Relaxed point defects in TeO3 (P21/m)

Each is one defect in a periodic cell, named by the atoms that it adds and removes. Nearby atoms may have rearranged, and its site needn't be the most stable one. Unless it was free, the lattice is the bulk crystal's, which may come from another functional.

One O vacancy (O59Te20, charge +2), loosely relaxed in r2SCAN+rVV10:
79
Lattice="7.1276 -7.2348 0.0147 -7.1276 -7.2348 -0.0147 -6.9095 0 -9.7668" pbc="T T T"
Te -6.867 -10.846 -9.757
Te -6.917 -7.237 -9.75
O -7.547 -5.433 -9.686
O -7.386 -12.734 -9.473
O -5.468 -11.27 -8.514
O -8.186 -10.423 -8.452
O -1.088 -7.754 -8.472
O -8.257 -7.719 -8.487
O -5.566 -6.799 -8.478
O -5.499 -3.967 -8.537
O -8.218 -3.154 -8.461
O -10.54 -7.647 -7.285
O -9.001 -5.422 -7.268
O -3.369 -10.423 -7.185
O -3.388 -7.673 -7.217
O -1.918 -5.438 -7.228
O -3.369 -3.19 -7.212
O -5.702 -9.037 -7.024
O -5.672 -1.747 -7.043
Te -1.586 -10.852 -6.664
Te -5.158 -10.836 -6.682
Te -8.701 -7.224 -6.721
Te -5.166 -7.231 -6.67
Te -1.614 -7.236 -6.691
Te -5.142 -3.63 -6.694
Te -1.585 -3.628 -6.663
O -4.565 -12.688 -6.456
O 0.274 -6.689 -6.472
Te 2.058 -7.277 -6.436
O -4.607 -5.429 -6.362
O -6.927 -11.297 -6.156
O -6.922 -4.046 -6.183
O -8.485 -9.032 -6.128
O -1.275 -9.021 -6.105
O -6.948 -6.804 -6.129
O -9.345 -6.769 -4.986
O -2.133 -11.301 -4.897
O -4.719 -10.436 -4.873
O -4.744 -7.687 -4.865
O -2.103 -6.769 -4.914
O -2.16 -4.073 -4.906
O -4.75 -3.163 -4.879
O 2.433 -7.762 -4.722
O 0.052 -7.631 -3.654
O -5.612 -5.431 -3.65
O 1.536 -5.437 -3.656
O 0.035 -10.379 -3.565
O 0.034 -3.164 -3.608
O -7.124 -7.72 -3.493
O -2.324 -1.812 -3.453
O -2.284 -9.041 -3.394
Te -8.939 -7.232 -3.198
Te -1.744 -10.853 -3.075
Te -5.314 -10.847 -3.106
Te -5.307 -7.238 -3.101
Te -1.741 -7.234 -3.088
Te -5.307 -3.605 -3.098
Te -1.744 -3.611 -3.096
Te 1.789 -7.226 -2.99
O -1.227 -12.69 -2.76
O -1.222 -5.424 -2.725
O -3.529 -11.267 -2.563
O -3.528 -6.799 -2.559
O 3.575 -6.757 -2.59
O -3.527 -4.037 -2.572
O -5 -9.036 -2.547
O 2.106 -9.04 -2.472
O 1.309 -11.346 -1.311
O -1.332 -7.683 -1.284
O 5.476 -7.629 -1.284
O -5.842 -6.785 -1.257
O 1.306 -4.059 -1.309
O -1.382 -3.172 -1.264
O -1.4 -10.55 -1.211
O 1.335 -6.742 -1.239
Te 6.901 -7.295 -0.186
O 0.632 -9.038 -0.068
O 0.6 -1.761 -0.103
Te -0.015 -3.636 -0.005

One O vacancy (O59Te20, charge +1, atomic moments summing to 0.8 μB), loosely relaxed in r2SCAN+rVV10:
79
Lattice="7.1276 -7.2348 0.0147 -7.1276 -7.2348 -0.0147 -6.9095 0 -9.7668" pbc="T T T"
Te -6.919 -7.239 -9.747
O -7.54 -5.435 -9.674
O -7.543 -12.639 -9.65
O -5.538 -11.318 -8.507
O -8.244 -7.703 -8.457
O -1.228 -7.699 -8.491
O -5.542 -6.827 -8.491
O -5.508 -4.022 -8.519
O -8.205 -10.374 -8.437
O -8.197 -3.146 -8.447
O -10.542 -7.649 -7.275
O -3.391 -10.439 -7.214
O -3.418 -7.692 -7.191
O -9.034 -5.425 -7.246
O -1.927 -5.426 -7.224
O -3.388 -3.182 -7.203
O -5.694 -1.767 -7.05
O -5.733 -9.044 -7.021
Te -5.179 -10.842 -6.691
Te -1.6 -10.847 -6.668
Te -8.718 -7.222 -6.685
Te -5.181 -7.235 -6.668
Te -1.64 -7.243 -6.702
Te -5.158 -3.644 -6.689
Te -1.603 -3.622 -6.662
Te 2.024 -7.279 -6.479
O -4.604 -12.687 -6.432
O 0.229 -6.724 -6.397
O -4.61 -5.437 -6.36
O -6.947 -11.301 -6.156
O -6.951 -6.772 -6.156
O -6.939 -4.048 -6.173
O -8.498 -9.03 -6.104
O -1.304 -9.03 -6.103
O -2.152 -11.296 -4.904
O -4.735 -10.436 -4.884
O -4.738 -7.689 -4.871
O -9.319 -6.782 -4.931
O -2.099 -6.768 -4.92
O -2.169 -4.056 -4.896
O -4.757 -3.157 -4.882
O 2.436 -7.734 -4.754
O -5.586 -5.424 -3.675
O 1.573 -5.446 -3.66
O 0.038 -10.378 -3.584
O -7.087 -7.686 -3.598
O 0.073 -7.647 -3.635
O 0.039 -3.165 -3.595
O -2.277 -9.035 -3.415
O -2.295 -1.805 -3.397
Te -5.308 -10.853 -3.106
Te -1.739 -10.843 -3.087
Te -8.869 -7.235 -3.123
Te -5.293 -7.237 -3.1
Te -1.718 -7.235 -3.096
Te -5.311 -3.614 -3.102
Te -1.741 -3.613 -3.084
Te 1.825 -7.232 -2.999
O -1.207 -12.662 -2.76
O -1.197 -5.425 -2.749
O -3.52 -11.279 -2.582
O -4.984 -9.049 -2.56
O -3.5 -6.804 -2.59
O -3.527 -4.04 -2.575
O 2.124 -9.047 -2.492
O 3.616 -6.804 -2.528
O 1.295 -11.319 -1.315
O -1.353 -7.654 -1.269
O 5.707 -7.638 -1.258
O -5.773 -6.783 -1.305
O 1.325 -6.759 -1.253
O 1.314 -4.094 -1.32
O -1.413 -10.452 -1.245
O -1.403 -3.225 -1.247
O 0.625 -9.043 -0.062
O 0.621 -1.835 -0.123
Te -0.009 -10.841 -0.008
Te 7.064 -7.254 -0.032
Te -0.001 -3.638 -0.009

One Te vacancy (O60Te19, charge -6), loosely relaxed in r2SCAN+rVV10:
79
Lattice="7.1276 -7.2348 0.0147 -7.1276 -7.2348 -0.0147 -6.9095 0 -9.7668" pbc="T T T"
Te -6.962 -10.938 -9.758
O -7.453 -5.405 -9.675
O -7.531 -12.609 -9.641
O -5.442 -11.131 -8.519
O -5.498 -6.91 -8.504
O -12.55 -6.777 -8.535
O -5.495 -4.128 -8.478
O -8.204 -10.257 -8.395
O -1.113 -7.723 -8.431
O -8.229 -7.613 -8.431
O -8.242 -3.247 -8.432
O -3.366 -10.402 -7.165
O -9.047 -5.43 -7.163
O -1.933 -5.387 -7.206
O -3.377 -3.171 -7.183
O -10.456 -7.698 -7.129
O -3.421 -7.667 -7.14
O -5.712 -1.847 -7.01
O -5.723 -9.041 -6.939
Te -1.53 -7.264 -6.776
Te 1.928 -7.184 -6.801
Te -5.15 -10.862 -6.684
Te -5.168 -3.613 -6.694
Te -1.589 -3.62 -6.671
Te -1.578 -10.844 -6.641
Te -8.726 -7.238 -6.604
Te -5.155 -7.235 -6.625
O -4.607 -5.416 -6.362
O -4.592 -12.613 -6.27
O -6.932 -11.321 -6.191
O -6.935 -6.741 -6.198
O -6.932 -4.1 -6.152
O -8.398 -9.057 -6.068
O 0.192 -6.799 -6.067
O -1.325 -9.087 -6.008
O -2.137 -6.831 -4.969
O -2.171 -11.312 -4.886
O -4.767 -10.382 -4.865
O 2.353 -7.66 -4.937
O -2.142 -4.089 -4.906
O -4.738 -3.159 -4.885
O -4.772 -7.64 -4.802
O -9.261 -6.811 -4.834
O -5.584 -5.384 -3.764
O -7.1 -7.673 -3.704
O 1.489 -5.414 -3.703
O 0.023 -10.371 -3.62
O 0.026 -7.73 -3.573
O 0.024 -3.15 -3.579
O -2.317 -1.858 -3.501
O -2.302 -9.055 -3.41
Te 1.818 -7.233 -3.168
Te -5.32 -10.851 -3.1
Te -1.741 -10.857 -3.077
Te -1.754 -7.236 -3.147
Te -5.331 -3.627 -3.13
Te -1.759 -3.609 -3.088
Te -8.837 -7.287 -2.97
Te -5.379 -7.207 -2.996
O -1.197 -12.624 -2.761
O -1.185 -5.43 -2.833
O -3.531 -11.299 -2.587
O -4.975 -9.083 -2.566
O 2.138 -9.041 -2.608
O -3.487 -6.804 -2.632
O 3.547 -6.773 -2.641
O -3.543 -4.069 -2.607
O 1.295 -4.214 -1.376
O 1.333 -11.224 -1.339
O -1.412 -10.341 -1.294
O -1.41 -7.56 -1.267
O 1.319 -6.858 -1.34
O -5.795 -6.748 -1.34
O -1.468 -3.341 -1.252
O 5.643 -7.694 -1.236
O 0.545 -9.066 -0.095
O 0.621 -1.861 -0.131
Te 0.001 -7.235 -0.001
Te 0.053 -3.533 -0.013

One Te vacancy (O60Te19, charge -5, atomic moments summing to 0.8 μB), loosely relaxed in r2SCAN+rVV10:
79
Lattice="7.1276 -7.2348 0.0147 -7.1276 -7.2348 -0.0147 -6.9095 0 -9.7668" pbc="T T T"
Te -6.951 -10.936 -9.761
O -7.502 -12.649 -9.66
O -7.459 -5.402 -9.672
O -5.458 -11.164 -8.517
O -5.503 -6.9 -8.505
O -12.601 -6.815 -8.547
O -5.495 -4.091 -8.49
O -8.197 -10.287 -8.402
O -1.108 -7.7 -8.438
O -8.233 -7.626 -8.437
O -8.241 -3.224 -8.436
O -3.372 -10.407 -7.174
O -9.049 -5.428 -7.177
O -1.929 -5.388 -7.208
O -3.378 -3.173 -7.186
O -10.469 -7.693 -7.142
O -3.422 -7.665 -7.145
O -5.724 -9.043 -6.953
O -5.709 -1.842 -7.014
Te -1.542 -7.258 -6.768
Te 1.926 -7.196 -6.785
Te -5.154 -10.859 -6.684
Te -5.166 -3.613 -6.69
Te -1.592 -3.62 -6.667
Te -1.584 -10.845 -6.647
Te -8.731 -7.236 -6.616
Te -5.159 -7.236 -6.63
O -4.611 -5.416 -6.368
O -4.601 -12.624 -6.302
O -6.935 -11.318 -6.184
O -6.94 -6.745 -6.198
O -6.934 -4.094 -6.16
O -8.409 -9.054 -6.075
O 0.19 -6.796 -6.076
O -1.328 -9.081 -6.026
O -2.138 -6.826 -4.962
O -2.168 -11.312 -4.889
O -4.758 -10.39 -4.869
O 2.356 -7.662 -4.927
O -2.151 -4.081 -4.902
O -4.741 -3.159 -4.882
O -4.771 -7.645 -4.809
O -9.265 -6.809 -4.844
O -7.099 -7.675 -3.696
O -5.581 -5.39 -3.745
O 1.501 -5.417 -3.695
O 0.025 -10.377 -3.612
O 0.031 -7.726 -3.573
O 0.026 -3.153 -3.587
O -2.308 -1.847 -3.469
O -2.297 -9.055 -3.403
Te 1.822 -7.236 -3.155
Te -5.316 -10.851 -3.105
Te -1.743 -10.857 -3.081
Te -1.749 -7.235 -3.141
Te -5.325 -3.626 -3.124
Te -1.755 -3.611 -3.088
Te -8.835 -7.275 -2.986
Te -5.367 -7.213 -3.004
O -1.2 -12.629 -2.758
O -1.185 -5.428 -2.818
O -3.531 -11.298 -2.585
O -4.979 -9.083 -2.562
O 2.14 -9.043 -2.594
O -3.486 -6.806 -2.627
O 3.56 -6.779 -2.628
O -3.537 -4.064 -2.597
O 1.289 -4.183 -1.369
O 1.332 -11.247 -1.334
O -1.413 -10.378 -1.282
O -1.406 -7.57 -1.266
O -5.801 -6.771 -1.333
O 1.323 -6.845 -1.335
O -1.45 -3.307 -1.254
O 5.694 -7.656 -1.224
O 0.551 -9.068 -0.098
O 0.592 -1.82 -0.111
Te 0.001 -7.235 -0.002
Te 0.042 -3.535 -0.01

One interstitial O atom (O61Te20, charge -2), loosely relaxed in r2SCAN+rVV10:
81
Lattice="7.1276 -7.2348 0.0147 -7.1276 -7.2348 -0.0147 -6.9095 0 -9.7668" pbc="T T T"
O -7.532 -12.651 -9.644
O -7.532 -5.437 -9.648
O -12.618 -6.906 -8.616
O -5.492 -3.954 -8.604
O -5.524 -11.222 -8.529
O -5.529 -6.871 -8.527
O -8.207 -3.175 -8.461
O -8.21 -10.384 -8.438
O -8.21 -7.705 -8.435
O -1.078 -7.681 -8.444
O -3.345 -10.441 -7.256
O -3.344 -7.651 -7.26
O -10.478 -7.711 -7.224
O -8.996 -5.444 -7.239
O -1.872 -5.412 -7.226
O -3.351 -3.144 -7.212
O -5.705 -1.811 -7.053
O -5.624 -9.046 -6.985
Te -5.144 -3.607 -6.754
O -4.554 -12.721 -6.655
Te -5.124 -10.888 -6.694
Te -1.577 -10.862 -6.681
Te -8.71 -7.239 -6.656
Te -5.122 -7.205 -6.693
Te -1.578 -7.227 -6.681
Te 1.984 -7.249 -6.736
O -4.557 -5.369 -6.657
Te -1.583 -3.617 -6.645
O -6.919 -11.286 -6.156
O -6.919 -6.81 -6.15
O 0.217 -6.776 -6.223
O -6.911 -4.08 -6.239
O -8.418 -9.046 -6.086
O -1.321 -9.044 -6.097
O -2.039 -11.35 -4.912
O -4.521 -11.035 -4.938
O 2.343 -7.654 -4.899
O -4.513 -7.054 -4.942
O -9.336 -6.797 -4.915
O -2.037 -6.737 -4.912
O -2.208 -4.057 -4.904
O -4.785 -3.208 -4.915
O -5.35 -9.039 -4.304
O -0.02 -10.376 -3.58
O -7.2 -7.68 -3.58
O -0.021 -7.717 -3.576
O -5.709 -5.45 -3.595
O 1.424 -5.408 -3.582
O -0.072 -3.178 -3.578
O -2.355 -9.044 -3.416
O -2.373 -1.81 -3.364
Te -5.325 -10.625 -3.157
Te -5.325 -7.455 -3.156
Te -1.789 -10.851 -3.083
Te -8.937 -7.234 -3.08
Te -1.789 -7.236 -3.083
Te 1.757 -7.196 -3.124
Te -5.371 -3.657 -3.139
Te -1.809 -3.62 -3.069
O -1.301 -12.65 -2.702
O -1.298 -5.438 -2.703
O -3.57 -11.249 -2.586
O 2.077 -9.045 -2.612
O -3.569 -6.835 -2.589
O 3.544 -6.794 -2.565
O -3.584 -4.062 -2.584
O -5.006 -9.041 -1.998
O -5.939 -6.729 -1.418
O 1.184 -4.119 -1.409
O 1.293 -11.261 -1.3
O 1.292 -6.826 -1.299
O -1.431 -10.445 -1.242
O -1.436 -7.638 -1.24
O 5.633 -7.606 -1.199
O -1.493 -3.239 -1.22
O 0.581 -9.045 -0.084
Te -7.145 -7.23 -0.063
Te -0.02 -3.623 -0.052
Te -0.019 -10.848 -0.006
Te -0.022 -7.242 -0.006
O 0.502 -1.809 -0.047

One interstitial O atom (O61Te20, charge -1, atomic moments summing to 0.9 μB), loosely relaxed in r2SCAN+rVV10:
81
Lattice="7.1276 -7.2348 0.0147 -7.1276 -7.2348 -0.0147 -6.9095 0 -9.7668" pbc="T T T"
O -7.526 -12.657 -9.649
O -7.529 -5.431 -9.649
O -12.595 -6.884 -8.601
O -5.468 -3.977 -8.586
O -5.517 -11.256 -8.549
O -5.522 -6.836 -8.546
O -8.187 -10.381 -8.418
O -8.189 -7.707 -8.414
O -1.022 -7.707 -8.423
O -8.158 -3.152 -8.442
O -3.328 -10.461 -7.29
O -3.327 -7.624 -7.299
O -10.469 -7.686 -7.209
O -8.98 -5.446 -7.226
O -1.852 -5.409 -7.215
O -3.341 -3.171 -7.199
O -5.601 -9.046 -7.08
O -5.682 -1.811 -7.059
Te -5.111 -10.872 -6.729
Te -1.563 -10.861 -6.673
Te -5.109 -7.221 -6.728
Te -1.564 -7.227 -6.674
Te 1.992 -7.242 -6.722
Te -5.135 -3.614 -6.737
Te -8.695 -7.235 -6.633
Te -1.567 -3.618 -6.624
O -4.573 -12.691 -6.498
O -4.576 -5.4 -6.493
O 0.227 -6.773 -6.205
O -6.901 -4.082 -6.223
O -6.889 -11.261 -6.127
O -8.422 -9.045 -6.068
O -1.332 -9.043 -6.082
O -6.888 -6.832 -6.121
O -4.456 -7.406 -4.953
O -2.05 -11.362 -4.913
O -4.469 -10.693 -4.948
O 2.352 -7.667 -4.884
O -9.333 -6.804 -4.887
O -2.049 -6.723 -4.913
O -2.204 -4.049 -4.878
O -4.776 -3.189 -4.9
O -5.88 -9.027 -4.414
O -5.651 -5.466 -3.693
O 1.477 -5.394 -3.676
O -0.027 -10.396 -3.597
O -0.029 -7.699 -3.594
O -7.231 -7.632 -3.503
O -0.095 -3.22 -3.512
O -2.341 -9.044 -3.431
O -2.384 -1.809 -3.338
Te -5.35 -10.72 -3.183
Te -5.353 -7.371 -3.183
Te -1.801 -10.852 -3.082
Te -1.802 -7.234 -3.083
Te 1.742 -7.21 -3.13
Te -5.382 -3.647 -3.146
Te -8.979 -7.223 -3.04
Te -1.846 -3.627 -3.033
O -1.303 -12.647 -2.692
O -1.299 -5.439 -2.696
O -3.579 -11.286 -2.613
O 2.057 -9.046 -2.595
O -3.58 -6.803 -2.615
O 3.508 -6.795 -2.523
O -3.614 -4.061 -2.545
O -4.884 -9.046 -2.266
O -5.882 -6.758 -1.402
O 1.238 -4.097 -1.392
O 1.251 -11.304 -1.336
O 1.245 -6.786 -1.336
O -1.446 -10.441 -1.239
O -1.452 -7.64 -1.236
O 5.622 -7.593 -1.167
O -1.496 -3.25 -1.192
O 0.561 -1.81 -0.157
O 0.587 -9.044 -0.105
Te -7.126 -7.23 -0.057
Te -0.028 -10.849 -0.011
Te -0.032 -7.24 -0.009
Te 0.001 -3.624 -0.042

One interstitial Te atom (O60Te21, charge +6), loosely relaxed in r2SCAN+rVV10:
81
Lattice="7.1276 -7.2348 0.0147 -7.1276 -7.2348 -0.0147 -6.9095 0 -9.7668" pbc="T T T"
Te 0.21 -7.245 -9.705
Te -6.918 -3.61 -9.72
O -7.545 -12.669 -9.649
O -7.548 -5.421 -9.647
O -5.479 -11.296 -8.614
O -5.476 -6.8 -8.615
O -12.63 -6.828 -8.495
O -5.501 -4.03 -8.481
O -8.187 -10.381 -8.396
O -8.185 -7.71 -8.394
O -1.084 -7.737 -8.41
O -8.211 -3.118 -8.425
O -1.924 -5.499 -7.273
O -9.053 -5.355 -7.288
O -3.333 -10.361 -7.219
O -10.515 -7.729 -7.203
O -3.333 -7.727 -7.217
O -3.387 -3.123 -7.188
O -5.788 -1.809 -6.995
Te -5.018 -11.023 -6.86
O -5.692 -9.043 -6.916
Te -5.018 -7.065 -6.86
Te 1.94 -7.278 -6.652
Te -8.817 -7.102 -6.732
Te -1.689 -3.751 -6.719
Te -5.188 -3.576 -6.668
Te -1.539 -10.818 -6.635
Te -1.539 -7.271 -6.633
O -4.531 -12.713 -6.31
O -4.53 -5.374 -6.311
O 0.2 -6.652 -6.161
O -6.927 -4.203 -6.178
O -6.892 -11.027 -6.11
O -6.892 -7.059 -6.109
O -8.368 -9.042 -6.011
O -1.25 -9.045 -6.02
Te -6.606 -9.044 -5.137
O -2.244 -11.266 -4.917
O -4.945 -10.291 -4.899
O -4.943 -7.799 -4.898
O 2.414 -7.677 -4.854
O -9.241 -6.752 -4.916
O -2.246 -6.823 -4.916
O -2.109 -4.102 -4.903
O -4.715 -3.179 -4.869
O 0.033 -10.401 -3.687
O 0.033 -7.69 -3.686
O -5.579 -5.462 -3.699
O 1.549 -5.394 -3.685
O -7.066 -7.766 -3.636
O 0.062 -3.088 -3.621
O -2.253 -1.81 -3.485
O -2.318 -9.045 -3.403
Te -1.71 -10.836 -3.117
Te -1.709 -7.253 -3.115
Te 1.786 -7.256 -3.098
Te -5.342 -3.599 -3.113
Te -5.208 -10.925 -2.965
Te -8.978 -7.21 -3.05
Te -5.207 -7.165 -2.964
Te -1.851 -3.644 -3.035
O -1.171 -12.683 -2.781
O -1.169 -5.405 -2.78
O -3.459 -11.34 -2.555
O -4.993 -9.045 -2.582
O -3.459 -6.75 -2.554
O 2.108 -9.045 -2.527
O 3.541 -6.793 -2.504
O -3.587 -4.062 -2.521
O 1.231 -11.337 -1.363
O 1.231 -6.751 -1.362
O -1.422 -10.43 -1.275
O -1.423 -7.653 -1.273
O 5.784 -7.662 -1.266
O -5.809 -6.755 -1.27
O 1.315 -4.101 -1.258
O -1.344 -3.187 -1.281
O 0.631 -1.811 -0.09
Te -0.051 -10.857 -0.049
O 0.591 -9.045 -0.013
Te -0.051 -7.232 -0.047

One interstitial Te atom (O60Te21, charge +4), loosely relaxed in r2SCAN+rVV10:
81
Lattice="7.1276 -7.2348 0.0147 -7.1276 -7.2348 -0.0147 -6.9095 0 -9.7668" pbc="T T T"
Te -6.909 -3.587 -9.763
Te -6.908 -0.03 -9.763
O -7.548 -12.694 -9.603
O -7.551 -5.392 -9.605
Te -4.446 -9.043 -8.816
O -5.369 -10.998 -8.571
O -5.371 -7.09 -8.571
O -5.572 -13.994 -8.477
O -5.573 -4.098 -8.476
O -8.261 -3.141 -8.464
O -8.129 -10.374 -8.441
O -8.13 -7.714 -8.441
O -1.131 -7.715 -8.448
O -10.505 -7.693 -7.271
O -9.035 -5.419 -7.262
O -3.377 -3.161 -7.257
O -3.417 -10.42 -7.227
O -3.416 -7.666 -7.229
O -1.907 -5.432 -7.247
O -5.508 -9.043 -7.129
O -5.74 -1.809 -7.079
Te -1.534 -10.87 -6.657
Te 1.977 -7.283 -6.679
Te -8.752 -7.233 -6.69
Te -1.533 -7.216 -6.658
Te -5.151 -3.569 -6.694
Te -1.624 -3.618 -6.676
Te -5.158 -10.999 -6.536
Te -5.157 -7.088 -6.537
O -4.524 -12.724 -6.371
O -4.523 -5.362 -6.369
O -6.94 -11.373 -6.223
O -8.359 -9.043 -6.152
O -6.94 -6.716 -6.223
O -1.366 -9.043 -6.095
O 0.223 -6.789 -6.119
O -6.905 -4.063 -6.135
O -2.204 -11.301 -4.941
O 2.403 -7.711 -4.877
O -9.278 -6.784 -4.927
O -2.207 -6.787 -4.942
O -2.149 -4.069 -4.913
O -4.725 -3.144 -4.891
O -4.757 -10.366 -4.841
O -4.759 -7.726 -4.842
O -5.593 -5.436 -3.685
O 1.534 -5.418 -3.668
O 0.02 -10.396 -3.585
O -7.09 -7.678 -3.607
O 0.019 -7.694 -3.586
O 0.038 -3.176 -3.594
O -2.323 -9.045 -3.423
O -2.295 -1.809 -3.411
Te -1.771 -10.85 -3.123
Te -8.878 -7.239 -3.1
Te -1.772 -7.238 -3.124
Te 1.813 -7.238 -3.123
Te -5.313 -3.616 -3.138
Te -1.749 -3.613 -3.087
Te -5.325 -10.852 -3.045
Te -5.325 -7.237 -3.046
O -1.225 -12.65 -2.739
O -1.225 -5.437 -2.741
O -3.536 -11.295 -2.576
O -3.537 -6.793 -2.576
O -3.538 -4.034 -2.565
O -5.005 -9.044 -2.508
O 2.104 -9.044 -2.513
O 3.589 -6.82 -2.548
O 1.336 -11.272 -1.282
O -1.432 -10.412 -1.268
O -1.435 -7.671 -1.267
O 1.334 -6.815 -1.283
O -5.83 -6.73 -1.29
O 1.298 -4.122 -1.274
O 5.728 -7.639 -1.222
O -1.398 -3.208 -1.239
Te -0.096 -10.936 -0.079
O 0.635 -9.044 -0.052
Te -0.097 -7.15 -0.08
O 0.664 -1.809 -0.057

One interstitial Te atom (O60Te21, charge +5, atomic moments summing to 0.9 μB), loosely relaxed in r2SCAN+rVV10:
81
Lattice="7.1276 -7.2348 0.0147 -7.1276 -7.2348 -0.0147 -6.9095 0 -9.7668" pbc="T T T"
O -7.539 -12.663 -9.656
Te 0.208 -7.242 -9.716
O -7.54 -5.425 -9.654
Te -6.918 -3.612 -9.731
O -5.477 -11.294 -8.601
O -5.473 -6.802 -8.603
O -12.647 -6.827 -8.496
O -5.519 -4.031 -8.48
O -8.203 -10.392 -8.432
O -8.196 -7.7 -8.428
O -1.073 -7.733 -8.402
O -8.197 -3.12 -8.416
O -1.927 -5.49 -7.27
O -9.054 -5.364 -7.286
O -3.328 -10.373 -7.22
O -10.542 -7.71 -7.236
O -3.328 -7.716 -7.217
O -3.415 -3.143 -7.22
O -5.798 -1.809 -6.994
O -5.654 -9.044 -6.934
Te -5.025 -11.002 -6.837
Te -5.025 -7.087 -6.835
Te 1.932 -7.273 -6.656
Te -8.833 -7.129 -6.749
Te -1.705 -3.725 -6.736
Te -5.197 -3.58 -6.669
Te -1.544 -10.823 -6.635
Te -1.544 -7.266 -6.634
O -4.543 -12.713 -6.321
O -4.542 -5.375 -6.323
O 0.195 -6.647 -6.157
O -6.933 -4.206 -6.171
O -6.915 -11.039 -6.139
O -8.483 -9.043 -6.137
O -6.916 -7.046 -6.137
O -1.26 -9.044 -6.017
Te -6.658 -9.045 -5.142
O -2.237 -11.268 -4.912
O -4.926 -10.347 -4.894
O -4.925 -7.744 -4.892
O 2.417 -7.683 -4.861
O -9.223 -6.771 -4.918
O -2.238 -6.821 -4.91
O -2.091 -4.083 -4.904
O -4.71 -3.174 -4.875
O 0.037 -10.394 -3.685
O 0.037 -7.696 -3.684
O -5.561 -5.438 -3.691
O 1.566 -5.419 -3.677
O -7.065 -7.674 -3.534
O 0.064 -3.181 -3.518
O -2.179 -1.811 -3.495
O -2.322 -9.045 -3.403
Te -1.709 -10.832 -3.11
Te -1.709 -7.257 -3.108
Te 1.795 -7.26 -3.102
Te -5.333 -3.596 -3.116
Te -5.216 -10.936 -2.968
Te -8.946 -7.199 -3.042
Te -5.216 -7.155 -2.967
Te -1.818 -3.655 -3.026
O -1.175 -12.661 -2.77
O -1.174 -5.428 -2.768
O -5.008 -9.045 -2.618
O -3.459 -11.335 -2.543
O 2.129 -9.045 -2.528
O -3.459 -6.755 -2.54
O 3.556 -6.806 -2.513
O -3.572 -4.049 -2.528
O 1.243 -11.332 -1.363
O 1.244 -6.756 -1.364
O -1.404 -10.417 -1.278
O -1.404 -7.667 -1.276
O -5.785 -6.753 -1.252
O 5.74 -7.64 -1.229
O 1.344 -4.102 -1.238
O -1.386 -3.208 -1.244
O 0.624 -1.81 -0.106
Te -0.036 -10.855 -0.047
O 0.607 -9.044 -0.009
Te -0.035 -7.233 -0.046

O in place of one Te atom (O61Te19, charge +2), loosely relaxed in r2SCAN+rVV10:
80
Lattice="7.1276 -7.2348 0.0147 -7.1276 -7.2348 -0.0147 -6.9095 0 -9.7668" pbc="T T T"
O -7.592 -5.385 -9.643
O -5.511 -6.742 -8.556
O -5.51 -3.845 -8.604
O -5.758 -14.053 -8.484
O -5.534 -11.277 -8.546
O -8.232 -10.506 -8.521
O -8.172 -7.732 -8.484
O 0.111 -6.254 -8.488
O -8.189 -2.995 -8.473
O -0.894 -7.328 -8.416
O -10.552 -7.574 -7.292
O -9.044 -5.372 -7.303
O -3.394 -10.381 -7.232
O -3.365 -7.609 -7.232
O -3.386 -3.12 -7.213
O -5.694 -9.014 -7.096
O -1.974 -5.37 -7.144
O -5.704 -1.755 -7.013
Te -8.747 -7.187 -6.755
Te -5.165 -10.81 -6.669
Te -1.607 -10.809 -6.69
Te -5.168 -7.187 -6.737
Te -5.174 -3.562 -6.716
Te -1.617 -3.585 -6.655
Te -1.61 -7.167 -6.58
Te 1.943 -7.189 -6.583
O -4.612 -12.6 -6.354
O -4.643 -5.377 -6.411
O -6.949 -11.263 -6.197
O -8.465 -9.001 -6.16
O -6.959 -6.76 -6.224
O -6.953 -4.047 -6.233
O -1.341 -9.011 -6.096
O 0.172 -6.773 -5.989
O -9.326 -6.748 -4.988
O -2.167 -11.294 -4.918
O -4.76 -10.361 -4.864
O -4.74 -7.684 -4.94
O -2.178 -4.065 -4.899
O -4.771 -3.157 -4.884
O 2.427 -7.686 -4.818
O -2.224 -6.793 -4.831
O -7.105 -7.733 -3.696
O -5.602 -5.442 -3.687
O 1.579 -5.445 -3.672
O 0.016 -10.421 -3.569
O 0.013 -3.187 -3.587
O 0.031 -7.722 -3.527
O -2.324 -1.834 -3.451
O -2.3 -9.074 -3.321
Te -8.877 -7.267 -3.237
Te -5.306 -7.277 -3.191
Te -5.324 -10.865 -3.114
Te -1.76 -10.897 -3.098
Te 1.823 -7.252 -3.063
Te -5.316 -3.625 -3.129
Te -1.767 -3.641 -3.1
Te -1.756 -7.258 -3.045
O -1.227 -12.727 -2.734
O -1.225 -5.443 -2.718
O -3.537 -11.305 -2.558
O -5.028 -9.054 -2.561
O -3.552 -4.076 -2.572
O 2.118 -9.069 -2.505
O 3.646 -6.877 -2.502
O -3.562 -6.847 -2.53
O -6.04 -6.764 -1.437
O 1.275 -11.381 -1.296
O 1.318 -6.706 -1.316
O 1.26 -4.087 -1.329
O -1.47 -3.224 -1.255
O -1.275 -0.631 -1.287
O -1.401 -10.616 -1.196
O -1.392 -7.649 -1.214
O -0.014 -0.499 -0.674
O 0.674 -1.719 -0.328
O 0.711 -8.932 -0.131
Te 0.077 -10.653 -0.01
Te 0.003 -7.144 -0.017
Te -0.062 -3.609 -0.042
